Relaxed point defects in ZrTa2C3 (P-3m1)

Each is one defect in a periodic cell, named by the atoms that it adds and removes. Nearby atoms may have rearranged, and its site needn't be the most stable one. Unless it was free, the lattice is the bulk crystal's, which may come from another functional.

Cu in place of one Zr atom (C27CuTa18Zr8), relaxed in r2SCAN:
54
Lattice="9.6172 0 0 -4.8086 8.3287 0 4.8086 2.7762 7.8742" pbc="T T T"
Cu 0 0 0
Zr 3.153 0 0
Zr 6.464 0 0
Zr -1.576 2.73 0
Zr 1.576 2.73 0
Zr 4.809 2.776 0.017
Zr -3.232 5.598 0
Zr 3.232 5.598 0
C 1.619 0.935 1.432
C 4.809 0.919 1.404
C 7.998 0.935 1.432
C 0 3.702 1.406
C 3.2 3.705 1.404
C 6.417 3.705 1.404
C -1.602 6.478 1.406
C 1.602 6.478 1.406
C 4.809 6.459 1.432
Ta 9.617 1.793 2.622
Ta 3.255 7.432 2.622
Ta 6.362 7.432 2.622
Ta 3.234 1.867 2.704
Ta 6.383 1.867 2.704
Ta 1.622 4.616 2.66
Ta 4.809 4.594 2.704
Ta 7.995 4.616 2.66
Ta 0 7.425 2.66
C 1.597 2.786 3.937
C 4.809 2.776 3.945
C 8.02 2.786 3.937
C 0 5.552 3.937
C 3.194 5.552 3.937
C 6.423 5.552 3.937
C -1.597 8.319 3.937
C 1.597 8.319 3.937
C 4.809 8.329 3.929
Ta 9.617 3.68 5.214
Ta 1.622 6.489 5.214
Ta 4.809 6.511 5.17
Ta 7.995 6.489 5.214
Ta 3.234 9.238 5.17
Ta 6.383 9.238 5.17
Ta 3.255 3.673 5.252
Ta 6.362 3.673 5.252
Ta 0 9.312 5.252
C 4.809 4.646 6.442
C 1.619 10.17 6.442
C 7.998 10.17 6.442
C 8.015 4.627 6.469
C 11.219 4.627 6.469
C 3.2 7.4 6.47
C 6.417 7.4 6.47
C 9.617 7.403 6.469
C 4.809 10.186 6.47
Zr 4.809 8.329 7.858

Cu in place of one Ta atom (C27CuTa17Zr9), relaxed in r2SCAN:
54
Lattice="9.6172 0 0 -4.8086 8.3287 0 4.8086 2.7762 7.8742" pbc="T T T"
Zr 1.595 2.772 0.044
Zr 4.809 2.768 0.014
Zr 8.022 2.772 0.044
Zr 3.198 5.557 0.014
Zr 6.419 5.557 0.014
Zr 4.809 8.338 0.044
C 1.671 0.886 1.393
C 4.809 0.919 1.416
C 7.946 0.886 1.393
C 3.212 3.705 1.422
C 6.406 3.705 1.422
C 0 3.78 1.393
C -1.597 6.481 1.416
C 1.597 6.481 1.416
C 4.809 6.471 1.422
Cu 9.617 1.851 2.18
Ta 0 7.403 2.633
Ta 3.154 1.848 2.672
Ta 6.463 1.848 2.672
Ta 1.575 4.584 2.672
Ta 4.809 4.627 2.692
Ta 8.042 4.584 2.672
Ta 3.229 7.449 2.672
Ta 6.388 7.449 2.672
C 4.809 2.775 3.948
C 0 5.563 3.945
C 3.205 5.553 3.948
C 6.412 5.553 3.948
C -1.594 8.323 3.945
C 1.594 8.323 3.945
C 1.642 2.799 3.976
C 7.975 2.799 3.976
C 4.809 8.283 3.976
Ta 9.617 3.656 5.167
Ta 1.619 6.469 5.219
Ta 7.999 6.469 5.219
Ta 0 9.272 5.219
Ta 3.246 9.277 5.167
Ta 6.372 9.277 5.167
Ta 3.24 3.722 5.27
Ta 6.377 3.722 5.27
Ta 4.809 6.438 5.27
C 4.809 4.627 6.513
C 8.012 4.636 6.474
C 11.222 4.636 6.474
C 3.199 7.397 6.474
C 6.418 7.397 6.474
C 9.617 7.403 6.464
C 1.594 10.177 6.474
C 4.809 10.18 6.466
C 8.023 10.177 6.474
Zr 8.026 2.77 7.842
Zr 11.209 2.77 7.842
Zr 4.809 8.342 7.842

Cu in place of one C atom (C26CuTa18Zr9), relaxed in r2SCAN:
54
Lattice="9.6172 0 0 -4.8086 8.3287 0 4.8086 2.7762 7.8742" pbc="T T T"
Zr 3.214 0.013 0
Zr 6.404 0.013 0
Zr 1.618 2.776 0
Zr 4.809 2.776 0
Zr 7.999 2.776 0
Zr 3.214 5.539 0
Zr 6.404 5.539 0
Zr 4.809 8.329 0.037
C 1.612 0.931 1.405
C 4.809 0.933 1.41
C 8.005 0.931 1.405
C 0 3.727 1.389
C 3.212 3.698 1.41
C 6.405 3.698 1.41
C -1.581 6.465 1.389
C 1.581 6.465 1.389
C 4.809 6.467 1.405
Ta 9.617 2.001 2.589
Ta 3.076 7.328 2.589
Ta 6.541 7.328 2.589
Ta 3.181 1.837 2.665
Ta 6.436 1.837 2.665
Ta 1.627 4.613 2.678
Ta 7.99 4.613 2.678
Ta 4.809 4.656 2.665
Ta 0 7.432 2.678
C 1.605 2.779 3.937
C 4.809 2.776 3.929
C 8.013 2.779 3.937
C 3.204 5.549 3.937
C 6.413 5.549 3.937
C 9.617 5.552 3.945
C -1.599 8.329 3.937
C 1.599 8.329 3.937
Cu 4.809 8.329 3.937
Ta 3.181 3.716 5.196
Ta 6.436 3.716 5.196
Ta 9.617 3.673 5.209
Ta 1.628 6.492 5.209
Ta 7.99 6.492 5.209
Ta 0 9.226 5.196
Ta 4.809 6.328 5.285
Ta 3.076 9.329 5.285
Ta 6.541 9.329 5.285
C 4.809 4.602 6.485
C 8.021 4.631 6.464
C 11.214 4.631 6.464
C 3.196 7.398 6.47
C 6.421 7.398 6.47
C 9.617 7.396 6.464
C 1.581 10.192 6.485
C 4.809 10.191 6.47
C 8.036 10.192 6.485
Zr 4.809 8.329 7.837
